Relaxed structures from a DFT study of CH3NCH adsorbed on Si-terminated HfSi(210) (axes b < c < a)

They can include metastable forms and reference structures, such as a clean host or a free molecule. Learned potentials proposed many of the starting structures, and made any amorphous part.

A slab (C2H4Hf24NSi24), relaxed in rev-vdW-DF2 with the first 20 atoms held:
55
Lattice="11.48 0 0 -4.7718 9.3161 0 0 0 22.5" pbc="T T F"
Si 0.788 1.233 6
Si 4.815 4.577 6
Si -1.598 5.891 6
Si 2.429 9.235 6
Hf 9.566 1.217 6.156
Hf 3.223 2.393 6.156
Hf 7.18 5.875 6.156
Hf 0.837 7.051 6.156
Hf 6.514 2.595 6.669
Hf 0.172 3.771 6.669
Hf 4.129 7.253 6.669
Hf -2.214 8.428 6.669
Si 4.923 0.411 6.825
Si 8.95 3.754 6.825
Si 2.537 5.069 6.825
Si 6.564 8.412 6.825
Si 2.329 3.303 8.543
Si 7.395 4.618 8.543
Si -0.057 7.961 8.543
Si 5.009 9.276 8.543
Hf 4.687 4.622 8.748
Hf 2.305 9.289 8.741
Hf 0.742 1.106 8.753
Hf -1.647 5.771 8.768
Hf 4.034 1.341 9.239
Hf 1.645 5.992 9.232
Hf 6.796 7.134 9.25
Hf 9.168 2.48 9.276
Si 4.068 7.194 9.345
Si 6.445 2.545 9.383
Si 0.073 3.758 9.351
Si -2.31 8.418 9.351
Hf 2.272 3.346 11.174
Hf 7.364 4.556 11.182
Si 2.546 7.915 11.24
Hf -0.16 7.989 11.182
Hf 4.932 9.232 11.25
Si -0.11 2.104 11.295
Si 4.963 3.328 11.364
Si -2.545 6.747 11.369
Hf 1.593 0.101 11.622
Hf -0.749 4.807 11.62
Hf 4.368 5.9 11.611
Hf 6.758 1.191 11.75
Si 3.978 1.194 12.059
Si 9.143 2.708 12.129
Si 1.637 5.846 12.069
Si 6.642 7.23 12.06
C 8.698 1.069 13.064
H 9.464 0.429 13.579
N 7.432 1.192 13.678
C 7.324 1.631 15.045
H 7.796 2.626 15.174
H 6.264 1.701 15.324
H 7.83 0.929 15.734

A slab (C2H4Hf24NSi24), relaxed in rev-vdW-DF2 with the first 20 atoms held:
55
Lattice="11.48 0 0 -4.7718 9.3161 0 0 0 22.5" pbc="T T F"
Si 0.788 1.233 6
Si 4.815 4.577 6
Si -1.598 5.891 6
Si 2.429 9.235 6
Hf 9.566 1.217 6.156
Hf 3.223 2.393 6.156
Hf 7.18 5.875 6.156
Hf 0.837 7.051 6.156
Hf 6.514 2.595 6.669
Hf 0.172 3.771 6.669
Hf 4.129 7.253 6.669
Hf -2.214 8.428 6.669
Si 4.923 0.411 6.825
Si 8.95 3.754 6.825
Si 2.537 5.069 6.825
Si 6.564 8.412 6.825
Si 2.329 3.303 8.543
Si 7.395 4.618 8.543
Si -0.057 7.961 8.543
Si 5.009 9.276 8.543
Hf 4.688 4.611 8.743
Hf 2.301 9.289 8.746
Hf 0.735 1.106 8.767
Hf -1.649 5.77 8.767
Hf 4.025 1.342 9.239
Hf 1.639 5.979 9.232
Hf 6.793 7.141 9.236
Hf 9.166 2.472 9.316
Si 4.069 7.182 9.332
Si 6.447 2.535 9.39
Si 0.068 3.748 9.364
Si -2.311 8.422 9.354
Hf 2.272 3.345 11.18
Hf 7.321 4.632 11.152
Si 2.521 7.916 11.189
Hf -0.153 7.999 11.177
Si -0.123 2.111 11.349
Hf 4.933 9.187 11.274
Si 4.971 3.328 11.355
Si -2.542 6.776 11.35
Hf 1.611 0.121 11.636
Hf -0.747 4.842 11.614
Hf 4.365 5.908 11.601
Hf 6.845 1.225 11.716
Si 4.034 1.191 12.066
Si 9.061 2.839 12.08
Si 1.652 5.853 12.072
Si 6.646 7.237 12.061
N 8.657 0.344 13.165
C 8.436 1.693 13.392
H 3.468 7.741 13.96
C 3.552 8.784 14.295
H 8.189 2.028 14.409
H 2.598 9.079 14.767
H 4.356 8.849 15.047

A slab (C2H4Hf24NSi24), relaxed in rev-vdW-DF2 with the first 20 atoms held:
55
Lattice="11.48 0 0 -4.7718 9.3161 0 0 0 22.5" pbc="T T F"
Si 0.788 1.233 6
Si 4.815 4.577 6
Si -1.598 5.891 6
Si 2.429 9.235 6
Hf 9.566 1.217 6.156
Hf 3.223 2.393 6.156
Hf 7.18 5.875 6.156
Hf 0.837 7.051 6.156
Hf 6.514 2.595 6.669
Hf 0.172 3.771 6.669
Hf 4.129 7.253 6.669
Hf -2.214 8.428 6.669
Si 4.923 0.411 6.825
Si 8.95 3.754 6.825
Si 2.537 5.069 6.825
Si 6.564 8.412 6.825
Si 2.329 3.303 8.543
Si 7.395 4.618 8.543
Si -0.057 7.961 8.543
Si 5.009 9.276 8.543
Hf 4.685 4.62 8.749
Hf 2.302 9.295 8.734
Hf 0.737 1.107 8.759
Hf -1.654 5.775 8.764
Hf 4.019 1.335 9.236
Hf 1.646 5.984 9.222
Hf 6.794 7.139 9.24
Hf 9.156 2.479 9.288
Si 0.068 3.763 9.338
Si 4.064 7.179 9.338
Si 6.44 2.536 9.382
Si -2.318 8.419 9.356
Si 2.518 7.911 11.146
Si -0.119 2.133 11.247
Hf 2.256 3.352 11.174
Hf 7.325 4.568 11.194
Hf -0.166 8.007 11.175
Hf 4.897 9.265 11.292
Si 4.941 3.327 11.367
Si -2.559 6.762 11.353
Hf 1.578 0.112 11.622
Hf -0.751 4.821 11.602
Hf 4.351 5.898 11.607
Hf 6.735 1.198 11.714
Si 6.613 7.245 12.047
Si 3.984 1.192 12.067
Si 9.094 2.775 12.076
Si 1.637 5.856 12.064
N 8.198 0.514 13.221
C 9.354 1.283 13.218
H 10.003 1.269 14.105
H 2.473 8.167 14.123
C 3.249 8.909 14.353
H 4.193 8.387 14.585
H 7.71 0.171 15.239

A slab (C2H4Hf24NSi24), relaxed in rev-vdW-DF2 with the first 20 atoms held:
55
Lattice="11.48 0 0 -4.7718 9.3161 0 0 0 22.5" pbc="T T F"
Si 0.788 1.233 6
Si 4.815 4.577 6
Si -1.598 5.891 6
Si 2.429 9.235 6
Hf 9.566 1.217 6.156
Hf 3.223 2.393 6.156
Hf 7.18 5.875 6.156
Hf 0.837 7.051 6.156
Hf 6.514 2.595 6.669
Hf 0.172 3.771 6.669
Hf 4.129 7.253 6.669
Hf -2.214 8.428 6.669
Si 4.923 0.411 6.825
Si 8.95 3.754 6.825
Si 2.537 5.069 6.825
Si 6.564 8.412 6.825
Si 2.329 3.303 8.543
Si 7.395 4.618 8.543
Si -0.057 7.961 8.543
Si 5.009 9.276 8.543
Hf 2.305 9.29 8.742
Hf 0.725 1.111 8.773
Hf 4.688 4.614 8.761
Hf -1.651 5.778 8.759
Hf 4.036 1.337 9.243
Hf 1.64 5.984 9.214
Hf 6.796 7.139 9.25
Hf 9.167 2.482 9.258
Si 0.069 3.759 9.343
Si 4.069 7.183 9.341
Si -2.315 8.423 9.348
Si 6.448 2.537 9.398
Hf 2.252 3.338 11.179
Hf 7.344 4.563 11.188
Si 2.516 7.881 11.165
Hf -0.161 7.999 11.176
Hf 4.904 9.222 11.276
Si -0.137 2.1 11.363
Si 4.961 3.319 11.388
Si -2.542 6.749 11.36
Hf 1.598 0.098 11.626
Hf -0.763 4.794 11.61
Hf 4.363 5.896 11.613
Hf 6.811 1.183 11.771
Si 9.095 2.722 11.983
Si 3.985 1.2 12.056
Si 1.629 5.851 12.073
Si 6.64 7.23 12.061
C 8.408 0.297 13.189
N 7.301 0.621 13.797
H 4.499 9.204 13.767
C 7.053 0.578 15.22
H 6.064 0.134 15.403
H 7.045 1.602 15.627
H 3.053 9.305 15.742

A slab (C2H4Hf24NSi24), relaxed in rev-vdW-DF2 with the first 20 atoms held:
55
Lattice="11.48 0 0 -4.7718 9.3161 0 0 0 22.5" pbc="T T F"
Si 0.788 1.233 6
Si 4.815 4.577 6
Si -1.598 5.891 6
Si 2.429 9.235 6
Hf 9.566 1.217 6.156
Hf 3.223 2.393 6.156
Hf 7.18 5.875 6.156
Hf 0.837 7.051 6.156
Hf 6.514 2.595 6.669
Hf 0.172 3.771 6.669
Hf 4.129 7.253 6.669
Hf -2.214 8.428 6.669
Si 4.923 0.411 6.825
Si 8.95 3.754 6.825
Si 2.537 5.069 6.825
Si 6.564 8.412 6.825
Si 2.329 3.303 8.543
Si 7.395 4.618 8.543
Si -0.057 7.961 8.543
Si 5.009 9.276 8.543
Hf 0.755 1.09 8.746
Hf 4.693 4.63 8.727
Hf -1.654 5.752 8.773
Hf 2.3 9.274 8.766
Hf 4.03 1.333 9.232
Hf 6.789 7.152 9.222
Hf 9.188 2.488 9.293
Si 0.092 3.769 9.347
Hf 1.639 6.002 9.253
Si 4.057 7.182 9.341
Si -2.305 8.407 9.342
Si 6.46 2.522 9.37
Si 4.905 3.346 11.209
Hf 2.267 3.373 11.179
Hf -0.143 8.002 11.188
Hf 5.033 9.088 11.189
Si 0.001 2.043 11.253
Hf 7.414 4.487 11.279
Si -2.539 6.763 11.264
Si 2.555 8.009 11.392
Hf 1.654 0.051 11.646
Hf -0.894 4.681 11.647
Hf 4.341 5.917 11.612
Hf 6.801 1.351 11.695
Si 4.031 1.226 12.057
Si 9.36 2.199 12.062
Si 1.564 5.843 12.065
Si 6.683 7.161 12.062
C 8.774 3.691 13.05
N 7.405 3.143 13.066
H 9.117 4.089 14.019
H 5.604 3.177 14.164
C 6.664 3.433 14.305
H 6.743 4.502 14.572
H 7.067 2.83 15.138
